Relaxed crystal structures

Ni9Pt (P4/nmm), relaxed in r2SCAN:
{"group": "P4/nmm", "origin": 2, "cell": {"a": 2.538, "c": 34.554}, "sites": [["Pt", "2c", 0.25, 0.25, 0.0325], ["Ni", "2c", 0.25, 0.25, 0.912], ["Ni", "2c", 0.25, 0.25, 0.1363], ["Ni", "2c", 0.25, 0.25, 0.815], ["Ni", "2c", 0.25, 0.25, 0.2335], ["Ni", "2c", 0.25, 0.25, 0.7181], ["Ni", "2c", 0.25, 0.25, 0.3304], ["Ni", "2c", 0.25, 0.25, 0.6212], ["Ni", "2c", 0.25, 0.25, 0.4273], ["Ni", "2c", 0.25, 0.25, 0.5242]]}

Ni9Pt (P2/m), relaxed in r2SCAN:
{"group": "P2/m", "cell": {"a": 4.938, "b": 2.533, "c": 44.537, "beta": 92.46}, "sites": [["Pt", "2m", 0.8194, 0, 0.0313], ["Pt", "2n", 0.3153, 0.5, 0.0249], ["Pt", "1c", 0, 0, 0.5], ["Ni", "1g", 0.5, 0, 0.5], ["Ni", "2n", 0.5861, 0.5, 0.075], ["Ni", "2n", 0.0833, 0.5, 0.0749], ["Ni", "2m", 0.8506, 0, 0.1139], ["Ni", "2m", 0.3501, 0, 0.1128], ["Ni", "2n", 0.6142, 0.5, 0.1517], ["Ni", "2n", 0.1159, 0.5, 0.1517], ["Ni", "2m", 0.8797, 0, 0.1901], ["Ni", "2m", 0.3798, 0, 0.19], ["Ni", "2n", 0.6446, 0.5, 0.2284], ["Ni", "2n", 0.1444, 0.5, 0.2284], ["Ni", "2m", 0.9093, 0, 0.2667], ["Ni", "2m", 0.4093, 0, 0.2667], ["Ni", "2n", 0.6742, 0.5, 0.305], ["Ni", "2n", 0.174, 0.5, 0.305], ["Ni", "2m", 0.939, 0, 0.3433], ["Ni", "2m", 0.439, 0, 0.3433], ["Ni", "2n", 0.7038, 0.5, 0.3817], ["Ni", "2n", 0.2039, 0.5, 0.3817], ["Ni", "2m", 0.9687, 0, 0.4199], ["Ni", "2m", 0.4688, 0, 0.4201], ["Ni", "2n", 0.7287, 0.5, 0.4584], ["Ni", "2n", 0.2387, 0.5, 0.4584]]}

Ni9Pt (P4/mmm), relaxed in r2SCAN:
{"group": "P4/mmm", "cell": {"a": 2.545, "c": 34.356}, "sites": [["Ni", "1a", 0, 0, 0], ["Pt", "2h", 0.5, 0.5, 0.0558], ["Ni", "2g", 0, 0, 0.1117], ["Ni", "2h", 0.5, 0.5, 0.1603], ["Ni", "2g", 0, 0, 0.2089], ["Ni", "2h", 0.5, 0.5, 0.2574], ["Ni", "2g", 0, 0, 0.3059], ["Ni", "2h", 0.5, 0.5, 0.3545], ["Ni", "2g", 0, 0, 0.403], ["Ni", "2h", 0.5, 0.5, 0.4515], ["Ni", "1b", 0, 0, 0.5]]}

Ni9Pt (P4/m), relaxed in r2SCAN:
{"group": "P4/m", "cell": {"a": 5.595, "c": 3.539}, "sites": [["Pt", "1a", 0, 0, 0], ["Ni", "4j", 0.4059, 0.2042, 0], ["Ni", "4k", 0.1041, 0.3093, 0.5], ["Ni", "1d", 0.5, 0.5, 0.5]]}

Ni9Pt (I4/mmm), relaxed in r2SCAN:
{"group": "I4/mmm", "cell": {"a": 3.516, "c": 18.721}, "sites": [["Pt", "2a", 0, 0, 0], ["Ni", "2b", 0, 0, 0.5], ["Ni", "8g", 0, 0.5, 0.0998], ["Ni", "4e", 0, 0, 0.1901], ["Ni", "4e", 0, 0, 0.3107]]}

Ni9Pt (Cmmm), relaxed in r2SCAN:
{"group": "Cmmm", "cell": {"a": 17.602, "b": 3.548, "c": 3.547}, "sites": [["Pt", "2a", 0, 0, 0], ["Ni", "2c", 0.5, 0, 0.5], ["Ni", "4g", 0.3951, 0, 0], ["Ni", "4h", 0.105, 0, 0.5], ["Ni", "4g", 0.2018, 0, 0], ["Ni", "4h", 0.2985, 0, 0.5]]}
